Relaxed structures from a DFT study of an O vacancy in a stack of amorphous HfO2 between TaN(001) electrodes with 4.8 more O per nm²

They can include metastable forms and reference structures, such as a clean host or a free molecule. Learned potentials proposed many of the starting structures, and made any amorphous part.

A periodic cell (Hf57N65O126Ta65), relaxed in HSE06:
313
Lattice="11.2093 0 0 0 11.2093 0 -0.2153 0.2225 28.7962" pbc="T T T"
Ta 3.641 1.056 0.029
Ta 10.787 0.123 0.071
N 5.919 1.325 0.129
Ta 7.941 1.95 0.097
N 10.17 2.219 0.102
Ta 1.3 2.812 0.082
N 3.319 3.264 0.087
Ta 5.366 3.759 0.07
N 5.139 5.803 0.121
Ta 7.378 6.197 0.131
Ta 2.08 9.83 0.076
N 8.415 10.828 0.128
Ta 9.663 4.347 0.188
N 6.909 8.318 0.25
N 11.145 9.246 0.192
N 4.242 10.184 0.165
N 0.652 4.877 0.262
N 9.425 6.6 0.26
N 2.405 7.69 0.266
N 2.941 5.439 1.528
Ta 1.71 0.586 2.025
Ta 7.785 4.01 2.098
N 0.312 7.078 2.077
N 9.089 8.745 2.056
N 6.289 10.438 2.121
N 3.805 1.263 2.152
N 8.113 1.759 2.216
N 5.534 3.596 2.182
N 4.654 7.987 2.171
N 10.653 0.195 2.303
Ta 10.143 2.463 2.287
N 1.139 2.758 2.269
Ta 3.274 3.447 2.308
Ta 0.965 5.011 2.33
N 7.145 6.172 2.346
N 2.102 9.564 2.287
Ta 8.431 10.727 2.289
Ta 5.97 1.352 2.36
Ta 4.909 5.761 2.36
Ta 9.344 6.666 2.411
Ta 2.498 7.344 2.364
Ta 6.937 8.427 2.358
Ta 0.002 9.24 2.408
Ta 4.108 10.253 2.354
N 9.941 4.584 2.471
N 1.705 0.729 4.227
Ta 3.82 0.944 4.324
Ta 5.335 3.746 4.322
N 7.562 4.024 4.331
Ta 0.363 7.133 4.328
Ta 7.903 1.797 4.398
N 10.12 2.228 4.385
Ta 4.54 7.781 4.392
Ta 8.87 8.696 4.363
Ta 6.35 10.659 4.423
N 8.623 10.899 4.426
Ta 10.835 0.144 4.534
Ta 1.093 2.729 4.541
N 0.686 4.949 4.534
Ta 2.892 5.384 4.502
Ta 7.376 6.282 4.525
N 6.654 8.416 4.538
Ta 1.898 9.806 4.477
N 5.791 1.613 4.629
N 3.258 3.132 4.55
N 5.166 5.802 4.6
N 9.547 6.622 4.644
N 2.421 7.655 4.571
N 4.181 10.002 4.569
Ta 9.76 4.475 4.66
N 10.991 9.194 4.67
Ta 1.554 0.689 6.521
N 5.567 3.735 6.532
N 3.678 1.012 6.59
N 7.985 1.824 6.593
Ta 10.144 2.514 6.58
Ta 7.797 4.019 6.564
N 4.737 7.839 6.591
N 8.949 8.815 6.633
N 6.22 10.657 6.597
Ta 8.372 10.83 6.61
N 10.544 0.237 6.708
Ta 0.689 4.799 6.705
N 2.754 5.442 6.652
N 7.13 6.193 6.675
N 0.328 7.065 6.733
Ta 6.799 8.441 6.747
N 2.019 9.714 6.699
N 1.17 2.767 6.784
Ta 3.344 3.285 6.801
Ta 9.266 6.779 6.81
Ta 2.59 7.594 6.784
Ta 4.173 9.934 6.823
Ta 5.742 1.651 6.861
Ta 4.903 5.708 6.893
Ta 11.105 9.226 6.925
N 9.808 4.671 7.002
N 1.591 0.633 8.696
N 10.124 2.37 8.674
N 8.454 10.937 8.738
Ta 10.578 0.074 8.821
Ta 7.998 2.098 8.769
Ta 5.466 3.649 8.85
N 7.662 4.164 8.765
Ta 6.345 10.397 8.784
Ta 3.833 1.1 8.854
N 3.097 3.06 8.943
N 0.696 4.92 8.856
Ta 2.807 5.128 8.889
Ta 7.299 6.304 8.859
N 9.351 6.803 8.947
N 2.415 7.531 8.88
Ta 4.548 8.012 8.851
Ta 1.821 9.715 8.948
Ta 0.268 7.295 8.958
N 6.882 8.365 8.977
N 4.049 10.145 9.008
N 5.969 1.441 9.056
N 4.98 5.82 9.072
N 10.801 9.253 9.19
Ta 9.86 4.526 9.327
Ta 0.888 2.505 9.486
Ta 8.788 8.986 9.828
O 11.074 0.898 10.564
O 7.978 2.188 10.764
O 10.918 3.504 10.838
O 5.188 3.688 10.833
O 7.133 5.922 10.82
O 6.135 10.512 10.778
O 4.028 0.95 10.916
O 2.7 4.966 10.909
O 0.672 7.126 10.993
O 4.612 7.914 10.981
O 2.134 9.732 10.974
O 9.704 5.409 11.053
O 1.809 2.232 11.151
O 9.037 10.339 11.153
Hf 6.069 1.282 11.329
Hf 5.222 5.903 11.464
O 8.509 8.031 11.484
Hf 4.195 9.936 11.568
Hf 0.682 5.209 11.924
Hf 3.438 3.128 12.103
Hf 0.777 0.828 12.368
Hf 8.567 6.221 12.499
Hf 1.288 8.47 12.508
Hf 8.837 2.58 12.566
O 0.127 10.138 12.684
O 7.472 1.161 12.914
O 5.154 2.341 12.948
Hf 9.286 9.503 12.919
O 7.84 4.279 12.976
O 4.312 4.896 13.007
O 6.442 6.612 13.041
O 5.218 10.942 13.006
O 1.865 4.027 13.173
O 10.349 7.805 13.197
O 3.156 9.099 13.237
O 10.542 1.788 13.322
O 1.593 6.536 13.344
O 2.487 1.267 13.351
O 10.498 5.276 13.468
O 7.672 8.909 14.17
Hf 5.894 1.056 14.282
Hf 2.979 5.178 14.52
O 9.375 10.782 14.496
O 8.587 2.64 14.714
O 4.235 6.93 14.671
O 8.406 6.217 14.79
Hf 11.065 6.69 14.84
Hf 6.274 7.5 14.803
O 1.167 8.551 14.808
Hf 7.429 4.288 15.003
O 0.627 0.374 15.213
O 3.282 3.179 15.158
Hf 2.471 1.213 15.348
Hf 3.252 8.523 15.336
Hf 9.97 1.354 15.445
O 4.387 0.655 15.597
O 6.991 0.134 15.744
O 5.156 9.182 15.679
O 6.081 2.995 15.81
O 1.621 6.149 15.844
O 9.998 8.302 15.879
Hf 8.282 9.762 15.971
O 6.292 5.846 16.083
O -0.074 2.804 16.237
Hf 0.344 9.762 16.182
O 2.499 10.232 16.501
O 10.491 5.687 16.701
O 7.346 8.046 16.677
O 3.739 5.101 16.776
O 8.365 4.308 16.87
Hf 8.591 6.453 16.909
O 9.863 10.795 16.88
Hf 4.31 3.182 16.951
Hf 5.445 10.734 17.045
O 3.494 7.618 17.245
O 2.668 1.954 17.253
O 8.985 1.808 17.478
Hf 10.369 3.841 17.64
O 5.424 1.559 17.84
Hf 2.114 6.153 17.837
Hf 5.235 6.376 17.851
O 0.814 8.844 17.921
O 7.19 10.163 17.91
Hf 7.233 2.736 18.095
O 0.787 0.455 18.165
O 5.728 4.221 18.383
O 1.221 4.292 18.377
O 9.417 7.537 18.426
O 7.311 6.272 18.663
Hf 2.272 10.264 18.727
Hf 10.054 0.407 18.777
O 4.429 10.592 18.816
Hf 1.685 2.269 18.963
O 5.597 8.063 19.121
Hf 7.631 8.498 19.105
O 10.86 2.415 19.166
O 3.639 3.052 19.233
O 3.744 5.883 19.167
O 8.516 3.69 19.361
O 0.983 6.738 19.516
O 9.338 9.816 19.47
Hf 10.864 8.36 19.603
Hf 4.693 1.294 19.83
O 6.782 1.61 19.804
O 2.661 0.783 19.978
O 0.689 10.075 20.124
O 2.893 8.984 20.174
O 9.166 1.15 20.448
Hf 4.519 4.47 20.392
O 10.291 5.007 20.408
Hf 8.19 5.414 20.417
O 8.416 7.381 20.796
Hf 4.813 9.067 20.788
Hf 10.015 2.931 21.001
O 7.022 9.47 20.964
Hf 1.08 5.402 21.092
O 6.328 4.903 21.24
Hf 7.479 0.348 21.298
O 0.974 3.209 21.301
O 5.301 11.265 21.367
O 4.871 2.717 21.507
O 3.08 5.02 21.658
O 10.87 8.401 21.747
O 4.787 7.413 21.837
Hf 1.668 9.516 21.886
O 8.545 4.13 22.136
O 1.886 7.231 22.154
Hf 8.586 8.581 22.442
O 3.576 9.913 22.416
O 8.906 10.594 22.452
O 0.819 11.234 22.626
O 7.191 1.664 22.729
O 10.367 1.937 22.701
O 0.141 5.376 22.829
Hf 6.303 3.486 22.857
Hf 3.707 6.436 23.143
O 9.345 6.867 23.2
Hf 4.455 0.271 23.328
Hf 1.055 2.31 23.3
Hf 0.261 7.389 23.552
Hf 9.465 4.882 23.814
Hf 10.358 11.072 23.759
O 2.805 1.308 23.889
O 4.8 4.719 23.871
O 6.247 10.834 24.044
O 7.37 8.357 24.068
O 1.444 9.039 24.055
O 9.993 9.023 24.239
O 5.261 2.119 24.353
O 2.11 3.746 24.364
O 4.526 7.923 24.546
O 7.519 3.394 24.605
O 2.109 6.606 24.622
O 10.763 3.554 24.681
O 9.057 0.996 24.834
O 8.033 5.725 24.899
O 0.489 1.102 25.009
O 3.806 10.401 25.042
Hf 7.116 1.318 25.064
O 10.643 6.251 25.134
Hf 6.045 9.288 25.348
Hf 3.924 3.45 25.377
Hf 8.852 7.558 25.409
Hf 2.831 8.41 25.508
Hf 0.991 4.922 25.691
Hf 2.281 0.378 25.758
Hf 10.082 2.281 26.293
Hf 7.413 4.476 26.415
O 2.873 4.771 26.548
O 7.854 9.02 26.518
O 6.344 11.198 26.566
O 3.403 1.709 26.666
O 7.91 2.231 26.837
O 5.402 3.867 26.782
O 1.95 9.857 26.804
O 0.667 3.216 26.934
O 9.415 4.312 26.889
O 10.285 0.425 27.024
O 7.228 6.453 27.004
O 1.032 6.569 27.108
O 3.546 7.27 27.061
O 10.032 8.057 27.064
O 5.159 9.094 27.161
Ta 2.649 5.911 28.267
Ta 8.718 8.971 28.375
Ta 6.104 10.595 28.399
N 1.332 0.942 28.541
Ta -0.013 7.362 28.605
N 7.285 4.247 28.672
Ta 4.378 8.098 28.722
